Relaxed crystal structures

Rb2Tl2Se5 (C2/c), relaxed in r2SCAN+rVV10:
{"group": "C2/c", "cell": {"a": 16.541, "b": 7.338, "c": 14.41, "beta": 134.47}, "sites": [["Rb", "8f", 0.1752, 0.5499, 0.0502], ["Tl", "8f", -0.0262, 0.0398, 0.8622], ["Se", "4e", 0, 0.2037, 0.25], ["Se", "8f", 0.9205, 0.3569, 0.7382], ["Se", "8f", 0.1681, 0.0566, 0.1158]]}
